Relaxed crystal structures

Mn7ZnN2 (P4/mmm), relaxed in r2SCAN:
{"group": "P4/mmm", "cell": {"a": 3.967, "c": 7.715}, "sites": [["Mn", "1a", 0, 0, 0], ["Mn", "1b", 0, 0, 0.5], ["Mn", "1c", 0.5, 0.5, 0], ["Mn", "4i", 0, 0.5, 0.2371], ["Zn", "1d", 0.5, 0.5, 0.5], ["N", "2g", 0, 0, 0.247]]}

ScU4N5 (I4/mmm), relaxed in r2SCAN:
{"group": "I4/mmm", "cell": {"a": 3.428, "c": 23.956}, "sites": [["Sc", "2a", 0, 0, 0], ["U", "4e", 0, 0, 0.1987], ["U", "4e", 0, 0, 0.4024], ["N", "2b", 0, 0, 0.5], ["N", "4e", 0, 0, 0.093], ["N", "4e", 0, 0, 0.3003]]}

ScU4N5 (R-3m), relaxed in r2SCAN:
{"group": "R-3m", "cell": {"a": 3.361, "c": 43.352}, "sites": [["Sc", "3a", 0, 0, 0], ["U", "6c", 0, 0, 0.2011], ["U", "6c", 0, 0, 0.3969], ["N", "3b", 0, 0, 0.5], ["N", "6c", 0, 0, 0.0977], ["N", "6c", 0, 0, 0.3037]]}

Sc3UN4 (I4/mmm), relaxed in r2SCAN:
{"group": "I4/mmm", "cell": {"a": 4.627, "c": 9.167}, "sites": [["Sc", "2a", 0, 0, 0], ["Sc", "4d", 0, 0.5, 0.25], ["U", "2b", 0, 0, 0.5], ["N", "4c", 0, 0.5, 0], ["N", "4e", 0, 0, 0.2538]]}

Sc3UN4 (Cmmm), relaxed in r2SCAN:
{"group": "Cmmm", "cell": {"a": 9.186, "b": 6.564, "c": 3.261}, "sites": [["U", "2a", 0, 0, 0], ["Sc", "2b", 0.5, 0, 0], ["Sc", "4f", 0.25, 0.25, 0.5], ["N", "4g", 0.2481, 0, 0], ["N", "4j", 0, 0.2582, 0.5]]}

Sc4CoZn3 (P4/mmm), relaxed in r2SCAN:
{"group": "P4/mmm", "cell": {"a": 3.274, "c": 13.272}, "sites": [["Sc", "2g", 0, 0, 0.1135], ["Sc", "2g", 0, 0, 0.3721], ["Co", "1c", 0.5, 0.5, 0], ["Zn", "1d", 0.5, 0.5, 0.5], ["Zn", "2h", 0.5, 0.5, 0.2432]]}

Sc4CoZn3 (P4/mmm), relaxed in revTPSS:
{"group": "P4/mmm", "cell": {"a": 3.234, "c": 13.222}, "sites": [["Sc", "2g", 0, 0, 0.1124], ["Sc", "2g", 0, 0, 0.3713], ["Co", "1c", 0.5, 0.5, 0], ["Zn", "1d", 0.5, 0.5, 0.5], ["Zn", "2h", 0.5, 0.5, 0.2425]]}
